Relaxed structures: I4/mcm Ir3Si(001) on Pnma NiGe(001)

2 cells of Ir3Si(001) on 3 of NiGe(001), with [100] along [100]; the film is strained by +1.7% and −1.7% in the plane and +0.1% along its normal. The learned potential PET-MAD placed the film on the substrate, for up to three pairs of terminations. DFT then relaxed up to 6 Å on each side of the interface, with the rest of the substrate held and the rest of the film rigid, and the same atoms of each slab alone.

The interface (24 Ge, 36 Ir, 24 Ni and 12 Si atoms), relaxed in r2SCAN+rVV10:
96
Lattice="0 5.3152 0 -10.2771 0 0 0 0 35.84" pbc="T T F"
Ge -9.416 1.619 6.919
Ge -5.99 1.619 6.919
Ge -2.564 1.619 6.919
Ni -7.705 0.124 7.469
Ni -4.279 0.124 7.469
Ni -0.854 0.124 7.469
Ni -7.705 2.711 8.049
Ni -4.279 2.711 8.049
Ni -0.854 2.711 8.049
Ge -9.418 4.287 8.571
Ge -5.992 4.287 8.571
Ge -2.566 4.287 8.571
Ge -7.705 1.052 9.677
Ge -4.279 1.052 9.677
Ge -0.853 1.052 9.677
Ni -9.419 2.647 10.248
Ni -5.994 2.647 10.248
Ni -2.568 2.647 10.248
Ni -9.418 5.281 10.896
Ni -5.992 5.281 10.896
Ni -2.567 5.281 10.896
Ge -7.707 3.677 11.529
Ge -4.281 3.677 11.529
Ge -0.856 3.677 11.529
Ge -9.446 1.647 12.514
Ge -5.987 1.641 12.51
Ge -2.579 1.646 12.518
Ni -7.726 0.036 13.115
Ni -4.277 0.03 13.154
Ni -0.877 0.025 13.168
Ni -7.705 2.688 13.764
Ni -4.29 2.676 13.814
Ni -0.884 2.679 13.808
Ge -9.428 4.32 14.43
Ge -6.01 4.322 14.417
Ge -2.589 4.319 14.476
Ge -7.728 1.013 15.369
Ge -4.292 0.976 15.468
Ge -0.892 1.014 15.474
Ni -9.486 2.578 15.911
Ni -5.935 2.598 15.939
Ni -2.678 2.643 16.036
Ni -6.092 0.006 16.656
Ni -9.323 0.033 16.78
Ni -2.584 0.092 16.803
Ge -7.721 3.377 17.107
Ge -0.867 3.785 17.08
Ge -4.39 3.621 17.366
Ir -8.715 1.693 18.768
Ir -6.113 2.393 18.822
Ir -3.496 1.698 18.854
Ir -0.966 2.441 19.047
Ir -5.457 5.136 19.124
Ir -0.323 5.18 19.086
Ir -8.043 4.449 19.159
Ir -2.87 4.419 19.16
Ir -7.154 0.903 20.945
Ir -1.987 0.799 21.024
Si -4.458 0.936 20.969
Si -9.621 1.014 20.976
Si -7.014 3.337 20.962
Si -1.913 3.336 21.041
Ir -4.573 3.385 20.969
Ir -9.716 3.484 21.003
Ir -6.216 4.467 22.933
Ir -8.775 5.167 22.938
Ir -5.539 1.793 22.979
Ir -0.395 1.81 22.992
Ir -8.104 2.504 22.974
Ir -2.973 2.477 22.993
Ir -1.063 4.469 22.977
Ir -3.651 5.128 22.953
Si -9.719 0.815 24.947
Si -4.58 0.815 24.947
Ir -7.148 0.817 24.954
Ir -2.01 0.817 24.954
Ir -9.714 3.479 24.956
Si -7.149 3.477 24.955
Ir -4.575 3.479 24.956
Si -2.01 3.477 24.955
Ir -8.751 1.813 26.927
Ir -3.613 1.813 26.927
Ir -6.183 2.48 26.927
Ir -1.044 2.48 26.927
Ir -8.114 4.47 26.932
Ir -2.976 4.47 26.932
Ir -5.545 5.138 26.928
Ir -0.406 5.138 26.928
Si -9.713 0.812 28.943
Ir -7.145 0.819 28.908
Si -4.574 0.812 28.943
Ir -2.007 0.819 28.908
Ir -9.72 3.473 28.909
Si -7.148 3.473 28.944
Ir -4.581 3.473 28.909
Si -2.009 3.473 28.944

The strained slab of I4/mcm Ir3Si(001) alone (36 Ir and 12 Si atoms), relaxed in r2SCAN+rVV10:
48
Lattice="0 5.3152 0 -10.2771 0 0 0 0 23.04" pbc="T T F"
Ir -8.841 1.757 6.591
Ir -3.702 1.757 6.59
Ir -6.271 2.522 6.58
Ir -1.131 2.523 6.577
Ir -8.112 4.415 6.581
Ir -2.973 4.415 6.583
Ir -5.544 5.18 6.571
Ir -0.406 5.181 6.569
Si -9.764 0.789 8.517
Ir -7.18 0.818 8.506
Si -4.625 0.792 8.518
Ir -2.042 0.82 8.505
Ir -9.752 3.483 8.505
Si -7.179 3.474 8.518
Ir -4.614 3.482 8.506
Si -2.04 3.468 8.518
Ir -5.558 1.807 10.48
Ir -0.419 1.807 10.479
Ir -8.129 2.49 10.481
Ir -2.991 2.49 10.483
Ir -6.232 4.463 10.486
Ir -1.094 4.463 10.484
Ir -8.799 5.147 10.484
Ir -3.66 5.147 10.484
Si -9.753 0.816 12.466
Ir -7.182 0.817 12.474
Si -4.614 0.816 12.466
Ir -2.044 0.817 12.474
Ir -9.748 3.479 12.475
Si -7.183 3.478 12.474
Ir -4.609 3.479 12.475
Si -2.044 3.478 12.474
Ir -8.785 1.814 14.446
Ir -3.647 1.814 14.446
Ir -6.217 2.48 14.447
Ir -1.078 2.48 14.447
Ir -5.579 5.139 14.448
Ir -0.44 5.139 14.448
Ir -8.148 4.471 14.452
Ir -3.01 4.471 14.452
Ir -7.179 0.819 16.428
Ir -2.041 0.819 16.428
Ir -9.754 3.473 16.428
Ir -4.615 3.473 16.428
Si -9.746 0.813 16.462
Si -4.608 0.813 16.462
Si -7.181 3.474 16.464
Si -2.043 3.474 16.464

The interface (24 Ge, 36 Ir, 24 Ni and 12 Si atoms), relaxed in r2SCAN+rVV10:
96
Lattice="0 5.3152 0 -10.2771 0 0 0 0 35.84" pbc="T T F"
Ge -9.416 1.619 6.959
Ge -5.99 1.619 6.959
Ge -2.564 1.619 6.959
Ni -7.705 0.124 7.51
Ni -4.279 0.124 7.51
Ni -0.854 0.124 7.51
Ni -7.705 2.711 8.089
Ni -4.279 2.711 8.089
Ni -0.854 2.711 8.089
Ge -9.418 4.287 8.612
Ge -5.992 4.287 8.612
Ge -2.566 4.287 8.612
Ge -7.705 1.052 9.717
Ge -4.279 1.052 9.717
Ge -0.853 1.052 9.717
Ni -9.419 2.647 10.288
Ni -5.994 2.647 10.288
Ni -2.568 2.647 10.288
Ni -9.418 5.281 10.937
Ni -5.992 5.281 10.937
Ni -2.567 5.281 10.937
Ge -7.707 3.677 11.57
Ge -4.281 3.677 11.57
Ge -0.856 3.677 11.57
Ge -9.388 1.644 12.548
Ge -6.021 1.643 12.557
Ge -2.576 1.627 12.573
Ni -0.81 0.039 13.146
Ni -7.705 0.013 13.248
Ni -4.327 0.027 13.177
Ni -4.308 2.663 13.824
Ni -0.832 2.687 13.798
Ni -7.712 2.682 13.873
Ge -2.562 4.302 14.354
Ge -9.434 4.323 14.539
Ge -5.989 4.308 14.54
Ge -0.826 1.024 15.42
Ge -4.29 0.958 15.488
Ge -7.721 1.088 15.594
Ni -2.629 2.576 15.865
Ni -9.522 2.638 16.124
Ni -5.852 2.644 16.158
Ni -2.456 5.198 16.522
Ni -9.521 0.009 16.877
Ni -6.001 0.075 16.887
Ge -7.719 3.689 17.086
Ge -4.14 3.785 17.348
Ge -1.104 3.364 17.445
Ir -9.867 2.036 18.881
Si -2.705 1.77 18.955
Ir -5.122 2.16 18.963
Ir -2.461 4.747 19.064
Ir -7.808 5.04 19.053
Si -5.301 5.123 19.105
Si -0.055 5.085 19.143
Si -7.519 2.175 19.17
Ir -1.491 1.195 21.005
Ir -3.404 3.11 20.973
Ir -0.81 3.79 20.996
Ir -5.986 3.851 20.977
Ir -4.073 0.474 21.072
Ir -8.542 3.171 21.092
Ir -9.221 0.502 21.196
Ir -6.63 1.194 21.152
Ir -4.994 2.182 23.038
Si -2.47 2.192 23.019
Si -5.047 4.76 23.04
Ir -2.429 4.803 23.003
Ir -10.18 2.18 23.052
Si -7.613 2.212 23.08
Si -10.22 4.724 23.064
Ir -7.556 4.803 23.06
Ir -5.96 0.503 25.039
Ir -0.821 0.503 25.039
Ir -8.529 1.174 25.034
Ir -3.39 1.174 25.034
Ir -6.604 3.161 25.035
Ir -1.465 3.161 25.035
Ir -9.172 3.829 25.034
Ir -4.034 3.829 25.034
Ir -10.131 2.166 26.999
Si -7.559 2.159 26.989
Ir -4.993 2.166 26.999
Si -2.42 2.159 26.989
Si -10.128 4.826 26.989
Ir -7.568 4.821 27
Si -4.989 4.826 26.989
Ir -2.429 4.821 27
Ir -9.197 0.469 28.922
Ir -4.059 0.469 28.922
Ir -6.628 1.2 28.924
Ir -1.49 1.2 28.924
Ir -8.498 3.125 28.92
Ir -3.36 3.125 28.92
Ir -5.93 3.858 28.916
Ir -0.791 3.858 28.916

The strained slab of I4/mcm Ir3Si(001) alone (36 Ir and 12 Si atoms), relaxed in r2SCAN+rVV10:
48
Lattice="0 5.3152 0 -10.2771 0 0 0 0 23.04" pbc="T T F"
Si -7.716 1.94 6.609
Si -2.579 1.939 6.608
Ir -5.176 2.203 6.615
Ir -0.038 2.204 6.615
Si -10.007 4.597 6.609
Si -4.869 4.597 6.609
Ir -7.41 4.862 6.615
Ir -2.27 4.861 6.615
Ir -9.188 0.51 8.519
Ir -4.049 0.51 8.519
Ir -8.536 3.168 8.519
Ir -3.398 3.167 8.519
Ir -6.616 1.186 8.675
Ir -1.478 1.186 8.674
Ir -5.969 3.844 8.675
Ir -0.831 3.844 8.675
Ir -10.118 2.161 10.573
Si -7.62 2.248 10.584
Ir -4.98 2.161 10.573
Si -2.481 2.248 10.584
Ir -7.605 4.82 10.573
Ir -2.466 4.82 10.573
Si -10.104 4.905 10.586
Si -4.966 4.906 10.586
Ir -5.971 0.498 12.573
Ir -0.832 0.498 12.573
Ir -8.54 1.17 12.567
Ir -3.401 1.17 12.567
Ir -6.615 3.157 12.569
Ir -1.476 3.157 12.569
Ir -9.183 3.824 12.567
Ir -4.045 3.824 12.567
Ir -10.143 2.162 14.533
Si -7.57 2.155 14.523
Ir -5.004 2.162 14.533
Si -2.431 2.155 14.523
Si -10.139 4.822 14.522
Ir -7.579 4.817 14.534
Si -5.001 4.822 14.522
Ir -2.44 4.817 14.534
Ir -5.941 3.854 16.449
Ir -0.802 3.854 16.449
Ir -9.209 0.465 16.455
Ir -4.07 0.465 16.455
Ir -6.64 1.196 16.458
Ir -1.501 1.196 16.458
Ir -8.509 3.121 16.453
Ir -3.371 3.121 16.453
